Relaxed crystal structures

Be15CdSi16As32 (I-4), relaxed in r2SCANh:
{"group": "I-4", "cell": {"a": 10.713, "c": 21.326}, "sites": [["Be", "2a", 0, 0, 0], ["Be", "4f", 0, 0.5, 0.0001], ["Be", "8g", 0.001, 0.2495, 0.8751], ["Be", "8g", 0.0007, 0.2547, 0.3727], ["Be", "8g", 0.2492, 0.7503, 0.75], ["Cd", "2b", 0, 0, 0.5], ["Si", "2c", 0, 0.5, 0.25], ["Si", "2d", 0, 0.5, 0.75], ["Si", "4e", 0, 0, 0.2499], ["Si", "8g", 0.0003, 0.7508, 0.1249], ["Si", "8g", 0.0009, 0.2542, 0.6267], ["Si", "8g", 0.2456, 0.7537, 0.9995], ["As", "8g", 0.1138, 0.8778, 0.9375], ["As", "8g", 0.1175, 0.3753, 0.4376], ["As", "8g", 0.1172, 0.375, 0.9378], ["As", "8g", 0.1219, 0.6338, 0.8117], ["As", "8g", 0.1252, 0.132, 0.3126], ["As", "8g", 0.1254, 0.1332, 0.8122], ["As", "8g", 0.126, 0.6306, 0.3116], ["As", "8g", 0.1306, 0.8599, 0.4301]]}

Be15GeSi16As32 (I-4), relaxed in r2SCANh:
{"group": "I-4", "cell": {"a": 10.692, "c": 21.314}, "sites": [["Be", "2a", 0, 0, 0], ["Be", "4f", 0, 0.5, 0.0001], ["Be", "8g", 0, 0.2494, 0.875], ["Be", "8g", 0.003, 0.2542, 0.3729], ["Be", "8g", 0.2496, 0.2496, 0.7498], ["Ge", "2b", 0, 0, 0.5], ["Si", "2c", 0, 0.5, 0.25], ["Si", "2d", 0, 0.5, 0.75], ["Si", "4e", 0, 0, 0.2497], ["Si", "8g", 0.0008, 0.2493, 0.1251], ["Si", "8g", 0.0017, 0.7459, 0.6269], ["Si", "8g", 0.2456, 0.7537, 0.0007], ["As", "8g", 0.1144, 0.8769, 0.9375], ["As", "8g", 0.1161, 0.3749, 0.9377], ["As", "8g", 0.1174, 0.376, 0.4373], ["As", "8g", 0.1238, 0.6339, 0.8121], ["As", "8g", 0.1254, 0.1331, 0.3121], ["As", "8g", 0.1251, 0.133, 0.8125], ["As", "8g", 0.1253, 0.6326, 0.3121], ["As", "8g", 0.1294, 0.8615, 0.4309]]}

Be15InSi16As32 (I-4), relaxed in r2SCANh:
{"group": "I-4", "cell": {"a": 10.704, "c": 21.344}, "sites": [["Be", "2a", 0, 0, 0], ["Be", "4f", 0, 0.5, 0.0001], ["Be", "8g", 0.0005, 0.2494, 0.875], ["Be", "8g", 0.0021, 0.2554, 0.3724], ["Be", "8g", 0.2499, 0.75, 0.75], ["In", "2b", 0, 0, 0.5], ["Si", "2c", 0, 0.5, 0.25], ["Si", "2d", 0, 0.5, 0.75], ["Si", "4e", 0, 0, 0.2496], ["Si", "8g", 0, 0.7507, 0.1252], ["Si", "8g", 0.0013, 0.7449, 0.6275], ["Si", "8g", 0.2446, 0.7546, 0.0007], ["As", "8g", 0.1141, 0.8775, 0.9372], ["As", "8g", 0.1161, 0.3751, 0.9377], ["As", "8g", 0.117, 0.376, 0.4374], ["As", "8g", 0.1224, 0.6343, 0.8117], ["As", "8g", 0.125, 0.1328, 0.3123], ["As", "8g", 0.1253, 0.1335, 0.8124], ["As", "8g", 0.1259, 0.6312, 0.3116], ["As", "8g", 0.1318, 0.8592, 0.4296]]}

CrBe15Si16As32 (I-4), relaxed in r2SCAN:
{"group": "I-4", "cell": {"a": 10.698, "c": 21.407}, "sites": [["Cr", "2a", 0, 0, 0], ["Be", "2b", 0, 0, 0.5], ["Be", "4f", 0, 0.5, 0], ["Be", "8g", 0.0007, 0.2497, 0.3752], ["Be", "8g", 0.0014, 0.2536, 0.8729], ["Be", "8g", 0.2496, 0.75, 0.2503], ["Si", "2c", 0, 0.5, 0.25], ["Si", "2d", 0, 0.5, 0.75], ["Si", "4e", 0, 0, 0.2504], ["Si", "8g", 0, 0.2528, 0.1267], ["Si", "8g", 0.0003, 0.7504, 0.6247], ["Si", "8g", 0.2484, 0.7514, 0.4995], ["As", "8g", 0.1149, 0.8765, 0.4375], ["As", "8g", 0.1172, 0.3752, 0.4377], ["As", "8g", 0.1168, 0.3749, 0.9377], ["As", "8g", 0.1226, 0.6339, 0.312], ["As", "8g", 0.1243, 0.8663, 0.9315], ["As", "8g", 0.1253, 0.133, 0.812], ["As", "8g", 0.1254, 0.1336, 0.3125], ["As", "8g", 0.1256, 0.6315, 0.812]]}

TiBe15Si16As32 (I-4), relaxed in r2SCAN:
{"group": "I-4", "cell": {"a": 10.727, "c": 21.381}, "sites": [["Ti", "2a", 0, 0, 0], ["Be", "2b", 0, 0, 0.5], ["Be", "4f", 0, 0.5, 0], ["Be", "8g", 0.0008, 0.2493, 0.3751], ["Be", "8g", 0.0012, 0.2537, 0.8732], ["Be", "8g", 0.2495, 0.7501, 0.2501], ["Si", "2c", 0, 0.5, 0.25], ["Si", "2d", 0, 0.5, 0.75], ["Si", "4e", 0, 0, 0.2501], ["Si", "8g", 0.0004, 0.2544, 0.127], ["Si", "8g", 0.0002, 0.7503, 0.6249], ["Si", "8g", 0.2459, 0.754, 0.4998], ["As", "8g", 0.1139, 0.8778, 0.4374], ["As", "8g", 0.1164, 0.3748, 0.4376], ["As", "8g", 0.1173, 0.3753, 0.9376], ["As", "8g", 0.1219, 0.6342, 0.3117], ["As", "8g", 0.1255, 0.1332, 0.3123], ["As", "8g", 0.1253, 0.1326, 0.8124], ["As", "8g", 0.1254, 0.6317, 0.8119], ["As", "8g", 0.1287, 0.8632, 0.9316]]}

Be15PbSi16As32 (I-4), relaxed in r2SCAN:
{"group": "I-4", "cell": {"a": 10.765, "c": 21.44}, "sites": [["Be", "2a", 0, 0, 0], ["Be", "4f", 0, 0.5, 0.0002], ["Be", "8g", 0.0009, 0.2489, 0.8752], ["Be", "8g", 0.003, 0.257, 0.3715], ["Be", "8g", 0.2495, 0.7499, 0.7503], ["Pb", "2b", 0, 0, 0.5], ["Si", "2c", 0, 0.5, 0.25], ["Si", "2d", 0, 0.5, 0.75], ["Si", "4e", 0, 0, 0.2498], ["Si", "8g", 0.0005, 0.2568, 0.6278], ["Si", "8g", 0.0006, 0.2489, 0.1249], ["Si", "8g", 0.2433, 0.7556, 0.9996], ["As", "8g", 0.1121, 0.8792, 0.9377], ["As", "8g", 0.1168, 0.3748, 0.9379], ["As", "8g", 0.1178, 0.3757, 0.4375], ["As", "8g", 0.1209, 0.6343, 0.8115], ["As", "8g", 0.1259, 0.1323, 0.3124], ["As", "8g", 0.1255, 0.1331, 0.8123], ["As", "8g", 0.1258, 0.6305, 0.3114], ["As", "8g", 0.1413, 0.8487, 0.4242]]}

Be15InSi16As32 (I-4), relaxed in r2SCAN:
{"group": "I-4", "cell": {"a": 10.725, "c": 21.399}, "sites": [["Be", "2a", 0, 0, 0], ["Be", "4f", 0, 0.5, 0.0001], ["Be", "8g", 0.0005, 0.2494, 0.875], ["Be", "8g", 0.0021, 0.2554, 0.3724], ["Be", "8g", 0.2499, 0.2501, 0.75], ["In", "2b", 0, 0, 0.5], ["Si", "2c", 0, 0.5, 0.25], ["Si", "2d", 0, 0.5, 0.75], ["Si", "4e", 0, 0, 0.2496], ["Si", "8g", 0.0001, 0.7507, 0.1251], ["Si", "8g", 0.0013, 0.7449, 0.6275], ["Si", "8g", 0.2446, 0.7547, 0.0007], ["As", "8g", 0.1138, 0.8775, 0.9373], ["As", "8g", 0.1159, 0.375, 0.9377], ["As", "8g", 0.1167, 0.3759, 0.4374], ["As", "8g", 0.1224, 0.6344, 0.8116], ["As", "8g", 0.125, 0.133, 0.3122], ["As", "8g", 0.1253, 0.1337, 0.8124], ["As", "8g", 0.1258, 0.6314, 0.3116], ["As", "8g", 0.1317, 0.859, 0.4296]]}

Be15AlSi16As32 (I-4), relaxed in r2SCAN:
{"group": "I-4", "cell": {"a": 10.697, "c": 21.359}, "sites": [["Be", "2a", 0, 0, 0], ["Be", "4f", 0, 0.5, 0.0001], ["Be", "8g", 0.0001, 0.2496, 0.8749], ["Be", "8g", 0.0018, 0.2532, 0.3734], ["Be", "8g", 0.2497, 0.7502, 0.25], ["Al", "2b", 0, 0, 0.5], ["Si", "2c", 0, 0.5, 0.25], ["Si", "2d", 0, 0.5, 0.75], ["Si", "4e", 0, 0, 0.2497], ["Si", "8g", 0.0001, 0.2496, 0.1252], ["Si", "8g", 0.0018, 0.7467, 0.6267], ["Si", "8g", 0.2465, 0.7531, 0.0009], ["As", "8g", 0.1151, 0.8763, 0.9373], ["As", "8g", 0.1156, 0.3749, 0.9375], ["As", "8g", 0.1165, 0.3758, 0.4373], ["As", "8g", 0.1238, 0.6341, 0.812], ["As", "8g", 0.1249, 0.1336, 0.3121], ["As", "8g", 0.1251, 0.1337, 0.8125], ["As", "8g", 0.1253, 0.6326, 0.312], ["As", "8g", 0.1252, 0.8663, 0.4332]]}

Be15GaSi16As32 (I-4), relaxed in r2SCANh:
{"group": "I-4", "cell": {"a": 10.684, "c": 21.271}, "sites": [["Be", "2a", 0, 0, 0], ["Be", "4f", 0, 0.5, 0.0001], ["Be", "8g", 0.0001, 0.2497, 0.8749], ["Be", "8g", 0.002, 0.2532, 0.3734], ["Be", "8g", 0.2497, 0.7502, 0.25], ["Ga", "2b", 0, 0, 0.5], ["Si", "2c", 0, 0.5, 0.25], ["Si", "2d", 0, 0.5, 0.75], ["Si", "4e", 0, 0, 0.2497], ["Si", "8g", 0.0001, 0.2497, 0.1252], ["Si", "8g", 0.0018, 0.7469, 0.6267], ["Si", "8g", 0.2466, 0.7529, 0.0009], ["As", "8g", 0.1154, 0.8761, 0.9373], ["As", "8g", 0.1159, 0.375, 0.9375], ["As", "8g", 0.1166, 0.3759, 0.4373], ["As", "8g", 0.124, 0.634, 0.8121], ["As", "8g", 0.1249, 0.1335, 0.3121], ["As", "8g", 0.1251, 0.1336, 0.8125], ["As", "8g", 0.1254, 0.6327, 0.3121], ["As", "8g", 0.1248, 0.8663, 0.4331]]}

Be15SnSi16As32 (I-4), relaxed in r2SCANh:
{"group": "I-4", "cell": {"a": 10.694, "c": 21.386}, "sites": [["Be", "2a", 0, 0, 0], ["Be", "4f", 0, 0.5, 0.0002], ["Be", "8g", 0.0001, 0.2493, 0.8749], ["Be", "8g", 0.0037, 0.2559, 0.372], ["Be", "8g", 0.2496, 0.2496, 0.7499], ["Sn", "2b", 0, 0, 0.5], ["Si", "2c", 0, 0.5, 0.25], ["Si", "2d", 0, 0.5, 0.75], ["Si", "4e", 0, 0, 0.2494], ["Si", "8g", 0.0004, 0.2493, 0.1253], ["Si", "8g", 0.0029, 0.7442, 0.6281], ["Si", "8g", 0.2442, 0.7551, 0.0015], ["As", "8g", 0.1142, 0.877, 0.9373], ["As", "8g", 0.1154, 0.3751, 0.9377], ["As", "8g", 0.1168, 0.3762, 0.4373], ["As", "8g", 0.1229, 0.6346, 0.8117], ["As", "8g", 0.1249, 0.1334, 0.3117], ["As", "8g", 0.1251, 0.1335, 0.8124], ["As", "8g", 0.1257, 0.632, 0.3116], ["As", "8g", 0.1331, 0.8578, 0.4288]]}

VBe15Si16As32 (I-4), relaxed in r2SCANh:
{"group": "I-4", "cell": {"a": 10.736, "c": 21.217}, "sites": [["V", "2a", 0, 0, 0], ["Be", "2b", 0, 0, 0.5], ["Be", "4f", 0, 0.5, 0.0001], ["Be", "8g", 0.0009, 0.2498, 0.3752], ["Be", "8g", 0.0016, 0.2537, 0.8726], ["Be", "8g", 0.2496, 0.7499, 0.2506], ["Si", "2c", 0, 0.5, 0.25], ["Si", "2d", 0, 0.5, 0.75], ["Si", "4e", 0, 0, 0.2506], ["Si", "8g", 0.0004, 0.7472, 0.1271], ["Si", "8g", 0.0007, 0.7504, 0.6248], ["Si", "8g", 0.2481, 0.7518, 0.4994], ["As", "8g", 0.1155, 0.8769, 0.4374], ["As", "8g", 0.1181, 0.3752, 0.4377], ["As", "8g", 0.1177, 0.3748, 0.9377], ["As", "8g", 0.1223, 0.6329, 0.3121], ["As", "8g", 0.1253, 0.1324, 0.8116], ["As", "8g", 0.1254, 0.133, 0.3124], ["As", "8g", 0.1255, 0.6304, 0.8121], ["As", "8g", 0.1256, 0.866, 0.9306]]}

Be15ZnSi16As32 (I-4), relaxed in r2SCANh:
{"group": "I-4", "cell": {"a": 10.685, "c": 21.283}, "sites": [["Be", "2a", 0, 0, 0], ["Be", "4f", 0, 0.5, 0], ["Be", "8g", 0.0005, 0.2498, 0.8751], ["Be", "8g", 0.0003, 0.2526, 0.3738], ["Be", "8g", 0.2496, 0.7502, 0.75], ["Zn", "2b", 0, 0, 0.5], ["Si", "2c", 0, 0.5, 0.25], ["Si", "2d", 0, 0.5, 0.75], ["Si", "4e", 0, 0, 0.2499], ["Si", "8g", 0.0004, 0.2522, 0.6259], ["Si", "8g", 0.0002, 0.7504, 0.1249], ["Si", "8g", 0.2477, 0.752, 0.9997], ["As", "8g", 0.1153, 0.8765, 0.9375], ["As", "8g", 0.1172, 0.3751, 0.4376], ["As", "8g", 0.117, 0.375, 0.9377], ["As", "8g", 0.1234, 0.6334, 0.8121], ["As", "8g", 0.1238, 0.8672, 0.4337], ["As", "8g", 0.1251, 0.1326, 0.3126], ["As", "8g", 0.1252, 0.1332, 0.8124], ["As", "8g", 0.1255, 0.6318, 0.3121]]}
